Relaxed structures: Fm-3m NaCl(100) on I41/amd TiO2(112)

2 cells of NaCl(100) on 1 of TiO2(112), with [010] along [1-10]; the film is strained by −1.7% and −3.6% in the plane and +1.2% along its normal. The learned potential PET-MAD placed the film on the substrate, for up to three pairs of terminations. DFT then relaxed up to 6 Å on each side of the interface, with the rest of the substrate held and the rest of the film rigid, and the same atoms of each slab alone.

The interface (14 Cl, 14 Na, 32 O and 16 Ti atoms), relaxed in r2SCAN+rVV10:
76
Lattice="5.3533 0 0 0 5.4594 0 0 0 50.4" pbc="T T F"
O 5.276 2.22 6.651
O 4.09 4.95 6.652
Ti 4.228 1.005 7.638
Ti 5.136 3.733 7.637
O 0.067 0.151 8.631
O 3.947 2.88 8.632
O 2.679 0.786 8.893
O 1.334 3.515 8.894
Ti 2.595 2.453 9.92
Ti 1.419 5.182 9.917
O 1.326 1.464 10.885
O 2.688 4.193 10.887
O 3.99 2.121 11.27
O 0.023 4.851 11.269
Ti 0 1.102 12.231
Ti 4.015 3.832 12.231
O 4.015 0.102 13.204
O 0 2.831 13.204
O 1.338 0.79 13.592
O 2.677 3.52 13.592
Ti 1.338 2.519 14.564
Ti 2.677 5.249 14.564
O 2.677 1.519 15.537
O 1.338 4.249 15.537
O 0 2.208 15.924
O 4.015 4.937 15.924
Ti 4.015 1.207 16.897
Ti 0 3.937 16.897
O 0 0.207 17.87
O 4.015 2.937 17.87
O 2.677 0.895 18.257
O 1.338 3.625 18.257
Ti 2.677 2.625 19.23
Ti 1.338 5.354 19.23
O 1.311 1.618 20.188
O 2.704 4.347 20.188
O 4.003 2.27 20.587
O 0.013 5 20.587
Ti 5.3 1.29 21.553
Ti 4.068 4.019 21.554
O 4.067 0.214 22.601
O 5.301 2.944 22.601
O 1.343 0.927 22.81
O 2.672 3.656 22.811
Ti 2.52 0.075 23.837
Ti 1.494 2.804 23.84
O 2.713 1.654 24.718
O 1.304 4.385 24.718
Cl 0.549 2.028 26.781
Cl 3.443 4.758 26.811
Na 3.266 2.032 26.902
Na 0.726 4.761 26.898
Na 0.63 2.035 29.637
Na 3.354 4.764 29.646
Cl 3.309 2.034 29.667
Cl 0.676 4.764 29.665
Cl 0.653 2.035 32.47
Na 3.33 2.035 32.47
Na 0.653 4.764 32.47
Cl 3.33 4.764 32.47
Na 0.653 2.035 35.28
Cl 3.33 2.035 35.28
Cl 0.653 4.764 35.28
Na 3.33 4.764 35.28
Cl 0.653 2.035 38.09
Na 3.33 2.035 38.09
Na 0.653 4.764 38.09
Cl 3.33 4.764 38.09
Na 0.663 2.041 40.917
Cl 3.336 2.037 40.885
Cl 0.66 4.766 40.885
Na 3.34 4.771 40.917
Na 3.334 2.038 43.65
Na 0.658 4.767 43.65
Cl 0.658 2.036 43.764
Cl 3.335 4.766 43.764

The strained slab of Fm-3m NaCl(100) alone (14 Cl and 14 Na atoms), relaxed in r2SCAN+rVV10:
28
Lattice="5.3533 0 0 0 5.4594 0 0 0 30.24" pbc="T T F"
Cl 0.653 2.039 6.642
Cl 3.329 4.768 6.64
Na 3.327 2.039 6.759
Na 0.65 4.77 6.758
Na 0.648 2.037 9.475
Cl 3.326 2.036 9.512
Cl 0.649 4.766 9.513
Na 3.324 4.765 9.469
Cl 0.643 2.037 12.306
Na 3.32 2.037 12.306
Na 0.643 4.766 12.306
Cl 3.32 4.766 12.306
Na 0.643 2.037 15.116
Cl 3.32 2.037 15.116
Cl 0.643 4.766 15.116
Na 3.32 4.766 15.116
Cl 0.643 2.037 17.926
Na 3.32 2.037 17.926
Na 0.643 4.766 17.926
Cl 3.32 4.766 17.926
Cl 3.327 2.038 20.721
Cl 0.65 4.768 20.721
Na 0.654 2.043 20.753
Na 3.33 4.773 20.753
Na 3.325 2.039 23.485
Na 0.648 4.769 23.485
Cl 0.648 2.038 23.6
Cl 3.325 4.768 23.6
